Relaxed structures: Ba2ZrS2Te2

In Ba2ZrS2Te2, every Zr atom was replaced by Ti or Hf. Each began in the structure of Ba2ZrS2Te2, and the atoms and the lattice relaxed within its symmetry.

Ba2ZrS2Te2 (I4/mmm), relaxed in r2SCAN (VASP):
{"group": "I4/mmm", "cell": {"a": 5.047, "c": 17.54}, "sites": [["Ba", "4e", 0, 0, 0.3691], ["S", "4c", 0, 0.5, 0], ["Te", "4e", 0, 0, 0.1676], ["Zr", "2a", 0, 0, 0]]}

Ba2ZrS2Te2 (I4/mmm), relaxed in LDA (SIESTA):
{"group": "I4/mmm", "cell": {"a": 4.94, "c": 16.966}, "sites": [["Ba", "4e", 0, 0, 0.3713], ["S", "4c", 0, 0.5, 0], ["Te", "4e", 0, 0, 0.1706], ["Zr", "2a", 0, 0, 0]]}

Ba2TiS2Te2 (I4/mmm), relaxed in PBEsol (VASP):
{"group": "I4/mmm", "cell": {"a": 4.817, "c": 16.977}, "sites": [["Ba", "4e", 0, 0, 0.3719], ["S", "4c", 0, 0.5, 0], ["Te", "4e", 0, 0, 0.1669], ["Ti", "2a", 0, 0, 0]]}

Ba2TiS2Te2 (I4/mmm), relaxed in LDA (SIESTA):
{"group": "I4/mmm", "cell": {"a": 4.779, "c": 16.815}, "sites": [["Ba", "4e", 0, 0, 0.3722], ["S", "4c", 0, 0.5, 0], ["Te", "4e", 0, 0, 0.1682], ["Ti", "2a", 0, 0, 0]]}

Ba2HfS2Te2 (I4/mmm), relaxed in PBEsol (VASP):
{"group": "I4/mmm", "cell": {"a": 4.953, "c": 17.154}, "sites": [["Ba", "4e", 0, 0, 0.3698], ["Hf", "2a", 0, 0, 0], ["S", "4c", 0, 0.5, 0], ["Te", "4e", 0, 0, 0.1685]]}

Ba2HfS2Te2 (I4/mmm), relaxed in LDA (SIESTA):
{"group": "I4/mmm", "cell": {"a": 4.908, "c": 16.941}, "sites": [["Ba", "4e", 0, 0, 0.3707], ["Hf", "2a", 0, 0, 0], ["S", "4c", 0, 0.5, 0], ["Te", "4e", 0, 0, 0.1694]]}

Ba2TiS2Te2 (I4/mmm), held on the lattice of Ba2ZrS2Te2, relaxed in r2SCAN (VASP):
{"group": "I4/mmm", "cell": {"a": 5.048, "c": 17.541}, "sites": [["Ba", "4e", 0, 0, 0.3732], ["S", "4c", 0, 0.5, 0], ["Te", "4e", 0, 0, 0.1623], ["Ti", "2a", 0, 0, 0]]}

Ba2TiS2Te2 (I4/mmm), held on the lattice of Ba2ZrS2Te2, relaxed in PBEsol (VASP):
{"group": "I4/mmm", "cell": {"a": 4.982, "c": 17.154}, "sites": [["Ba", "4e", 0, 0, 0.3735], ["S", "4c", 0, 0.5, 0], ["Te", "4e", 0, 0, 0.1643], ["Ti", "2a", 0, 0, 0]]}

Ba2TiS2Te2 (I4/mmm), held on the lattice of Ba2ZrS2Te2, relaxed in LDA (SIESTA):
{"group": "I4/mmm", "cell": {"a": 4.94, "c": 16.954}, "sites": [["Ba", "4e", 0, 0, 0.3736], ["S", "4c", 0, 0.5, 0], ["Te", "4e", 0, 0, 0.166], ["Ti", "2a", 0, 0, 0]]}
